Relaxed structures: I4/mmm SrGa4(101) on R-3m RbErO2(0001)

3 cells of SrGa4(101) on 8 of RbErO2(0001), with [1-3-1] along [1-540]; the film is strained by +3.7% and +3.0% in the plane and −2.3% along its normal. The learned potential PET-MAD placed the film on the substrate, for up to three pairs of terminations. DFT then relaxed up to 6 Å on each side of the interface, with the rest of the substrate held and the rest of the film rigid, and the same atoms of each slab alone.

The interface (24 Er, 36 Ga, 48 O, 24 Rb and 9 Sr atoms), relaxed in r2SCAN+rVV10:
141
Lattice="-8.5619 2.9659 0 -1.7124 -8.8978 0 0 0 46.08" pbc="T T F"
Rb -6.977 -6.007 6.989
Rb -8.69 -3.042 6.989
Rb -1.84 -3.042 6.989
Rb -3.553 -0.076 6.989
O -5.203 -6.956 8.833
O -6.916 -3.99 8.833
O -8.628 -1.024 8.833
O -1.778 -1.024 8.833
O -1.671 -6.893 8.94
O -3.384 -3.927 8.94
O -5.096 -0.961 8.94
O -6.809 2.005 8.94
Er -3.419 -7.903 9.938
Er -5.132 -4.937 9.938
Er -6.844 -1.972 9.938
Er -8.556 0.994 9.938
Er -8.576 -4.949 10.086
Er -1.727 -4.949 10.086
Er -3.439 -1.983 10.086
Er -5.152 0.983 10.086
O -3.463 -5.951 11.169
O -6.828 -5.915 11.221
O -5.175 -2.985 11.169
O -8.541 -2.95 11.221
O -1.691 -2.95 11.221
O -6.888 -0.019 11.169
O -3.403 0.016 11.221
O -0.038 -0.019 11.169
Rb -5.137 -6.92 13.271
Rb -1.712 -6.92 13.271
Rb -6.85 -3.955 13.271
Rb -3.425 -3.955 13.271
Rb -8.562 -0.989 13.271
Rb -5.137 -0.989 13.271
Rb -1.712 -0.989 13.271
Rb -6.85 1.977 13.271
O -3.425 -7.909 15.374
O -8.562 -4.943 15.374
O -5.137 -4.943 15.374
O -1.712 -4.943 15.374
O -6.849 -1.977 15.374
O -3.425 -1.977 15.374
O -8.562 0.989 15.374
O -5.137 0.989 15.374
Er -6.849 -5.932 16.505
Er -3.425 -5.932 16.505
Er -8.562 -2.966 16.505
Er -5.137 -2.966 16.505
Er -1.712 -2.966 16.505
Er -6.849 0 16.505
Er -3.425 0 16.505
Er 0 0 16.505
O -5.137 -6.92 17.635
O -1.712 -6.92 17.635
O -6.85 -3.955 17.635
O -3.425 -3.955 17.635
O -8.562 -0.989 17.635
O -5.137 -0.989 17.635
O -1.712 -0.989 17.635
O -6.85 1.977 17.635
Rb -3.425 -7.909 19.738
Rb -8.562 -4.943 19.738
Rb -5.137 -4.943 19.738
Rb -1.712 -4.943 19.738
Rb -6.849 -1.977 19.738
Rb -3.425 -1.977 19.738
Rb -8.562 0.989 19.738
Rb -5.137 0.989 19.738
O -10.249 -5.919 21.838
O -6.873 -5.948 21.788
O -3.401 -5.913 21.84
O -8.585 -2.978 21.78
O -1.74 -2.978 21.793
O -5.105 -2.943 21.848
O -6.815 0.015 21.847
O -3.453 -0.017 21.803
Er -5.133 -6.919 22.914
Er -6.842 -3.95 22.893
Er -8.556 -0.984 22.899
Er -1.709 -0.986 22.919
Er -1.731 -6.93 23.022
Er -3.438 -3.958 23.048
Er -6.862 1.967 23.039
Er -5.146 -0.994 23.065
O -3.468 -7.933 23.997
O -5.189 -4.968 23.995
O -6.905 -2.01 23.998
O -8.608 0.958 23.995
O -8.51 -4.91 24.07
O -1.656 -4.914 24.077
O -3.362 -1.944 24.107
O -5.08 1.028 24.101
Rb -8.507 -2.945 25.945
Rb -6.775 -5.833 25.985
Rb -1.571 -2.938 26.012
Rb -3.284 0.098 26.062
Ga -3.876 -5.346 28.394
Ga -6.175 -1.382 28.407
Ga -8.452 2.585 28.381
Ga -4.064 -2.802 28.839
Ga -1.774 -6.754 28.897
Ga -6.343 1.148 28.853
Ga -5.882 -6.519 29.586
Ga -8.172 -2.544 29.622
Ga -1.901 -1.55 29.571
Ga -5.895 -3.881 30.348
Ga -3.625 -7.836 30.366
Ga -8.192 0.091 30.352
Sr -8.687 -5.487 31.321
Sr -2.419 -4.482 31.323
Sr -4.703 -0.544 31.326
Ga -5.313 -6.165 32.203
Ga -7.595 -2.204 32.218
Ga -1.322 -1.217 32.198
Ga -3.013 -7.469 32.878
Ga -5.299 -3.517 32.874
Ga -7.583 0.441 32.875
Ga -9.468 -3.301 33.782
Ga -3.189 -2.313 33.782
Ga -5.472 1.642 33.782
Ga -7.173 -4.61 34.266
Ga -0.894 -3.622 34.266
Ga -3.177 0.333 34.266
Sr -3.832 -5.3 35.341
Sr -6.115 -1.346 35.341
Sr -8.398 2.609 35.341
Ga -6.84 -7.028 36.325
Ga -9.123 -3.073 36.325
Ga -2.845 -2.085 36.325
Ga -6.802 -4.367 36.836
Ga -9.085 -0.413 36.836
Ga -2.806 0.576 36.836
Ga -2.343 -7.085 37.958
Ga -4.626 -3.13 37.958
Ga -6.909 0.824 37.958
Ga -8.687 -5.474 38.589
Ga -2.409 -4.485 38.589
Ga -4.692 -0.531 38.589
Sr -5.399 -6.208 39.083
Sr -7.682 -2.253 39.083
Sr -1.404 -1.264 39.083

The strained slab of I4/mmm SrGa4(101) alone (36 Ga and 9 Sr atoms), relaxed in r2SCAN+rVV10:
45
Lattice="-8.5619 2.9659 0 -1.7124 -8.8978 0 0 0 24" pbc="T T F"
Ga -3.92 -5.349 6.673
Ga -6.203 -1.395 6.673
Ga -8.486 2.56 6.673
Ga -1.787 -6.757 7.083
Ga -4.07 -2.803 7.083
Ga -6.353 1.152 7.083
Ga -5.925 -6.528 7.811
Ga -8.208 -2.574 7.811
Ga -1.929 -1.585 7.811
Ga -3.657 -7.854 8.57
Ga -5.94 -3.9 8.57
Ga -8.223 0.055 8.57
Sr -8.721 -5.495 9.57
Sr -2.442 -4.506 9.57
Sr -4.725 -0.551 9.57
Ga -5.368 -6.189 10.444
Ga -7.651 -2.235 10.444
Ga -1.372 -1.246 10.444
Ga -3.08 -7.502 11.106
Ga -5.363 -3.547 11.106
Ga -7.646 0.407 11.106
Ga -9.537 -3.336 12.024
Ga -3.259 -2.348 12.024
Ga -5.542 1.607 12.024
Ga -7.242 -4.645 12.508
Ga -0.963 -3.657 12.508
Ga -3.247 0.298 12.508
Sr -3.902 -5.335 13.583
Sr -6.185 -1.381 13.583
Sr -8.468 2.574 13.583
Ga -6.91 -7.062 14.567
Ga -9.193 -3.108 14.567
Ga -2.914 -2.119 14.567
Ga -6.871 -4.402 15.078
Ga -9.154 -0.447 15.078
Ga -2.876 0.541 15.078
Ga -2.413 -7.119 16.2
Ga -4.696 -3.165 16.2
Ga -6.979 0.79 16.2
Ga -8.757 -5.508 16.831
Ga -2.478 -4.52 16.831
Ga -4.761 -0.565 16.831
Sr -5.469 -6.242 17.325
Sr -7.752 -2.288 17.325
Sr -1.473 -1.299 17.325

The interface (24 Er, 36 Ga, 48 O, 24 Rb and 9 Sr atoms), relaxed in r2SCAN+rVV10:
141
Lattice="-8.5619 2.9659 0 -1.7124 -8.8978 0 0 0 48" pbc="T T F"
Rb -6.977 -6.007 7.436
Rb -8.69 -3.042 7.436
Rb -1.84 -3.042 7.436
Rb -3.553 -0.076 7.436
O -5.203 -6.956 9.281
O -6.916 -3.99 9.281
O -8.628 -1.024 9.281
O -1.778 -1.024 9.281
O -1.671 -6.893 9.388
O -3.384 -3.927 9.388
O -5.096 -0.961 9.388
O -6.809 2.005 9.388
Er -3.419 -7.903 10.386
Er -5.132 -4.937 10.386
Er -6.844 -1.972 10.386
Er -8.556 0.994 10.386
Er -8.576 -4.949 10.534
Er -1.727 -4.949 10.534
Er -3.439 -1.983 10.534
Er -5.152 0.983 10.534
O -3.463 -5.951 11.617
O -5.175 -2.985 11.617
O -6.888 -0.019 11.617
O -0.038 -0.019 11.617
O -6.828 -5.915 11.669
O -8.541 -2.95 11.669
O -1.691 -2.95 11.669
O -3.403 0.016 11.669
Rb -5.137 -6.92 13.719
Rb -1.712 -6.92 13.719
Rb -6.85 -3.955 13.719
Rb -3.425 -3.955 13.719
Rb -8.562 -0.989 13.719
Rb -5.137 -0.989 13.719
Rb -1.712 -0.989 13.719
Rb -6.85 1.977 13.719
O -3.425 -7.909 15.822
O -8.562 -4.943 15.822
O -5.137 -4.943 15.822
O -1.712 -4.943 15.822
O -6.849 -1.977 15.822
O -3.425 -1.977 15.822
O -8.562 0.989 15.822
O -5.137 0.989 15.822
Er -6.849 -5.932 16.953
Er -3.425 -5.932 16.953
Er -8.562 -2.966 16.953
Er -5.137 -2.966 16.953
Er -1.712 -2.966 16.953
Er -6.849 0 16.953
Er -3.425 0 16.953
Er 0 0 16.953
O -5.137 -6.92 18.083
O -1.712 -6.92 18.083
O -6.85 -3.955 18.083
O -3.425 -3.955 18.083
O -8.562 -0.989 18.083
O -5.137 -0.989 18.083
O -1.712 -0.989 18.083
O -6.85 1.977 18.083
Rb -3.425 -7.909 20.186
Rb -8.562 -4.943 20.186
Rb -5.137 -4.943 20.186
Rb -1.712 -4.943 20.186
Rb -6.849 -1.977 20.186
Rb -3.425 -1.977 20.186
Rb -8.562 0.989 20.186
Rb -5.137 0.989 20.186
O -6.875 -5.947 22.244
O -8.587 -2.979 22.241
O -1.739 -2.979 22.246
O -3.451 -0.015 22.249
O -10.245 -5.916 22.295
O -3.396 -5.912 22.296
O -5.106 -2.946 22.3
O -6.818 0.017 22.299
Er -5.132 -6.916 23.359
Er -6.843 -3.95 23.354
Er -8.555 -0.985 23.357
Er -1.707 -0.985 23.362
Er -1.727 -6.928 23.483
Er -3.438 -3.96 23.494
Er -5.149 -0.995 23.501
Er -6.863 1.969 23.488
O -3.47 -7.934 24.452
O -5.188 -4.97 24.453
O -8.507 -4.909 24.544
O -1.655 -4.911 24.548
O -6.901 -2.007 24.454
O -8.609 0.96 24.454
O -3.365 -1.942 24.558
O -5.079 1.024 24.554
Rb -6.763 -5.866 26.438
Rb -8.477 -2.92 26.432
Rb -1.599 -2.912 26.452
Rb -3.295 0.081 26.463
Ga -5.545 -6.272 29.886
Ga -7.825 -2.299 29.915
Ga -1.554 -1.31 29.862
Ga -7.66 -4.878 30.23
Ga -1.385 -3.883 30.239
Ga -3.671 0.059 30.256
Sr -2.495 -6.971 31.095
Sr -4.777 -3.023 31.096
Sr -7.065 0.939 31.095
Ga -6.073 -6.177 32.432
Ga -8.364 -2.217 32.448
Ga -2.076 -1.233 32.419
Ga -8.396 -4.877 32.75
Ga -2.122 -3.889 32.755
Ga -4.405 0.064 32.763
Ga -4.053 -5.273 33.763
Ga -6.337 -1.317 33.765
Ga -8.62 2.638 33.76
Ga -4.104 -7.92 34.232
Ga -6.388 -3.965 34.232
Ga -8.671 -0.009 34.233
Sr -1.264 -6.128 35.268
Sr -3.547 -2.173 35.268
Sr -5.831 1.781 35.268
Ga -4.657 -5.354 36.302
Ga -6.94 -1.399 36.302
Ga -0.661 -0.411 36.302
Ga -6.987 -4.025 36.791
Ga -0.708 -3.037 36.791
Ga -2.991 0.918 36.791
Ga -8.924 -5.41 37.846
Ga -2.645 -4.422 37.846
Ga -4.928 -0.467 37.846
Ga -2.646 -7.055 38.096
Ga -4.93 -3.101 38.096
Ga -7.213 0.854 38.096
Sr -6.011 -5.956 39.392
Sr -8.294 -2.002 39.392
Sr -2.015 -1.013 39.392
Ga -9.431 -4.853 40.419
Ga -3.152 -3.864 40.419
Ga -5.436 0.09 40.419
Ga -2.886 -6.334 40.554
Ga -5.17 -2.38 40.554
Ga -7.453 1.575 40.554

The strained slab of I4/mmm SrGa4(101) alone (36 Ga and 9 Sr atoms), relaxed in r2SCAN+rVV10:
45
Lattice="-8.5619 2.9659 0 -1.7124 -8.8978 0 0 0 24" pbc="T T F"
Ga -5.839 -6.662 6.657
Ga -8.122 -2.708 6.657
Ga -1.843 -1.72 6.657
Ga -7.814 -5.159 6.844
Ga -1.536 -4.17 6.844
Ga -3.819 -0.216 6.844
Sr -2.68 -7.068 7.919
Sr -4.963 -3.114 7.919
Sr -7.247 0.841 7.919
Ga -5.992 -6.053 9.168
Ga -8.276 -2.099 9.168
Ga -1.997 -1.11 9.168
Ga -8.283 -4.721 9.412
Ga -2.004 -3.732 9.412
Ga -4.287 0.222 9.412
Ga -3.954 -5.132 10.466
Ga -6.237 -1.177 10.466
Ga -8.52 2.777 10.466
Ga -4 -7.775 10.992
Ga -6.283 -3.82 10.992
Ga -8.566 0.134 10.992
Sr -9.698 -3.021 11.985
Sr -3.42 -2.032 11.985
Sr -5.703 1.922 11.985
Ga -4.529 -5.213 13.019
Ga -6.812 -1.258 13.019
Ga -0.533 -0.27 13.019
Ga -4.575 -7.839 13.508
Ga -6.859 -3.884 13.508
Ga -0.58 -2.896 13.508
Ga -8.796 -5.269 14.563
Ga -2.517 -4.281 14.563
Ga -4.8 -0.326 14.563
Ga -2.518 -6.914 14.813
Ga -4.802 -2.96 14.813
Ga -7.085 0.995 14.813
Sr -5.883 -5.815 16.109
Sr -8.166 -1.861 16.109
Sr -1.887 -0.872 16.109
Ga -9.303 -4.712 17.136
Ga -3.024 -3.723 17.136
Ga -5.308 0.231 17.136
Ga -2.758 -6.193 17.271
Ga -5.042 -2.239 17.271
Ga -7.325 1.716 17.271

The interface (24 Er, 36 Ga, 48 O, 24 Rb and 9 Sr atoms), relaxed in r2SCAN+rVV10:
141
Lattice="-8.5619 2.9659 0 -1.7124 -8.8978 0 0 0 46.08" pbc="T T F"
Rb -6.977 -6.007 6.828
Rb -8.69 -3.042 6.828
Rb -1.84 -3.042 6.828
Rb -3.553 -0.076 6.828
O -5.203 -6.956 8.673
O -6.916 -3.99 8.673
O -8.628 -1.024 8.673
O -1.778 -1.024 8.673
O -1.671 -6.893 8.78
O -3.384 -3.927 8.78
O -5.096 -0.961 8.78
O -6.809 2.005 8.78
Er -3.419 -7.903 9.777
Er -5.132 -4.937 9.777
Er -6.844 -1.972 9.777
Er -8.556 0.994 9.777
Er -8.576 -4.949 9.925
Er -1.727 -4.949 9.925
Er -3.439 -1.983 9.925
Er -5.152 0.983 9.925
O -3.463 -5.951 11.008
O -5.175 -2.985 11.008
O -6.888 -0.019 11.008
O -0.038 -0.019 11.008
O -6.828 -5.915 11.061
O -8.541 -2.95 11.061
O -1.691 -2.95 11.061
O -3.403 0.016 11.061
Rb -5.137 -6.92 13.111
Rb -1.712 -6.92 13.111
Rb -6.85 -3.955 13.111
Rb -3.425 -3.955 13.111
Rb -8.562 -0.989 13.111
Rb -5.137 -0.989 13.111
Rb -1.712 -0.989 13.111
Rb -6.85 1.977 13.111
O -3.425 -7.909 15.214
O -8.562 -4.943 15.214
O -5.137 -4.943 15.214
O -1.712 -4.943 15.214
O -6.849 -1.977 15.214
O -3.425 -1.977 15.214
O -8.562 0.989 15.214
O -5.137 0.989 15.214
Er -6.849 -5.932 16.345
Er -3.425 -5.932 16.345
Er -8.562 -2.966 16.345
Er -5.137 -2.966 16.345
Er -1.712 -2.966 16.345
Er -6.849 0 16.345
Er -3.425 0 16.345
Er 0 0 16.345
O -5.137 -6.92 17.475
O -1.712 -6.92 17.475
O -6.85 -3.955 17.475
O -3.425 -3.955 17.475
O -8.562 -0.989 17.475
O -5.137 -0.989 17.475
O -1.712 -0.989 17.475
O -6.85 1.977 17.475
Rb -3.425 -7.909 19.578
Rb -8.562 -4.943 19.578
Rb -5.137 -4.943 19.578
Rb -1.712 -4.943 19.578
Rb -6.849 -1.977 19.578
Rb -3.425 -1.977 19.578
Rb -8.562 0.989 19.578
Rb -5.137 0.989 19.578
O -10.233 -5.908 21.699
O -6.865 -5.936 21.668
O -3.39 -5.912 21.703
O -8.573 -2.978 21.667
O -1.727 -2.978 21.65
O -5.109 -2.949 21.707
O -6.815 0.022 21.703
O -3.443 -0.004 21.652
Er -5.118 -6.908 22.747
Er -8.542 -0.977 22.744
Er -1.693 -0.977 22.73
Er -6.83 -3.943 22.762
Er -1.718 -6.923 22.883
Er -3.431 -3.958 22.879
Er -5.144 -0.991 22.879
Er -6.856 1.975 22.884
O -3.453 -7.933 23.871
O -5.162 -4.964 23.892
O -6.882 -1.987 23.89
O -8.597 0.975 23.87
O -8.506 -4.91 23.988
O -1.653 -4.903 23.967
O -3.359 -1.939 23.953
O -5.074 1.02 23.972
Rb -1.574 -2.87 25.739
Rb -3.272 0.07 25.744
Rb -6.722 -5.873 25.781
Rb -8.447 -2.881 25.776
Sr -10.053 -5.702 28.491
Sr -3.777 -4.709 28.477
Sr -6.053 -0.771 28.479
Ga -7.031 -3.963 29.166
Ga -0.742 -2.982 29.227
Ga -3.044 1.003 29.216
Ga -6.965 -6.556 29.704
Ga -9.246 -2.602 29.698
Ga -2.96 -1.608 29.67
Ga -2.824 -6.796 30.773
Ga -5.106 -2.853 30.773
Ga -7.381 1.099 30.771
Ga -5.137 -5.506 31.33
Ga -7.42 -1.551 31.33
Ga -1.14 -0.561 31.333
Sr -8.483 -4.796 32.317
Sr -2.213 -3.806 32.325
Sr -4.487 0.135 32.323
Ga -3.253 -7.04 33.336
Ga -5.534 -3.086 33.335
Ga -7.818 0.868 33.336
Ga -5.583 -5.745 33.847
Ga -7.866 -1.791 33.847
Ga -1.587 -0.802 33.847
Ga -1.375 -5.979 34.774
Ga -3.658 -2.025 34.774
Ga -5.941 1.93 34.774
Ga -9.944 -5.65 35.427
Ga -3.665 -4.661 35.427
Ga -5.949 -0.706 35.427
Sr -6.99 -3.932 36.304
Sr -0.711 -2.943 36.304
Sr -2.994 1.011 36.304
Ga -1.908 -6.269 37.309
Ga -4.191 -2.315 37.309
Ga -6.475 1.64 37.309
Ga -4.188 -4.944 38.111
Ga -6.471 -0.989 38.111
Ga -0.193 0 38.111
Ga -6.331 -6.185 38.797
Ga -8.614 -2.231 38.797
Ga -2.335 -1.242 38.797
Ga -8.473 -4.783 39.21
Ga -2.194 -3.795 39.21
Ga -4.478 0.16 39.21

The strained slab of I4/mmm SrGa4(101) alone (36 Ga and 9 Sr atoms), relaxed in r2SCAN+rVV10:
45
Lattice="-8.5619 2.9659 0 -1.7124 -8.8978 0 0 0 24" pbc="T T F"
Sr -10 -5.673 6.648
Sr -3.72 -4.685 6.648
Sr -6.003 -0.73 6.648
Ga -7.004 -3.941 7.235
Ga -0.725 -2.953 7.235
Ga -3.008 1.002 7.235
Ga -6.904 -6.52 7.808
Ga -9.187 -2.566 7.808
Ga -2.908 -1.577 7.808
Ga -2.789 -6.786 8.891
Ga -5.072 -2.832 8.891
Ga -7.355 1.123 8.891
Ga -5.084 -5.475 9.458
Ga -7.367 -1.521 9.458
Ga -1.089 -0.532 9.458
Sr -8.419 -4.761 10.432
Sr -2.139 -3.772 10.432
Sr -4.422 0.183 10.432
Ga -3.184 -7.001 11.456
Ga -5.467 -3.047 11.455
Ga -7.75 0.908 11.456
Ga -5.514 -5.706 11.974
Ga -7.797 -1.751 11.974
Ga -1.519 -0.763 11.974
Ga -1.306 -5.94 12.901
Ga -3.589 -1.986 12.901
Ga -5.873 1.969 12.901
Ga -9.875 -5.61 13.554
Ga -3.597 -4.622 13.554
Ga -5.88 -0.667 13.554
Sr -4.638 -7.847 14.432
Sr -6.921 -3.893 14.432
Sr -0.642 -2.904 14.432
Ga -1.84 -6.23 15.437
Ga -4.123 -2.276 15.437
Ga -6.406 1.679 15.437
Ga -4.119 -4.904 16.238
Ga -6.403 -0.95 16.238
Ga -0.124 0.039 16.238
Ga -6.262 -6.146 16.924
Ga -8.546 -2.191 16.924
Ga -2.267 -1.203 16.924
Ga -8.404 -4.744 17.338
Ga -2.126 -3.755 17.338
Ga -4.409 0.199 17.338
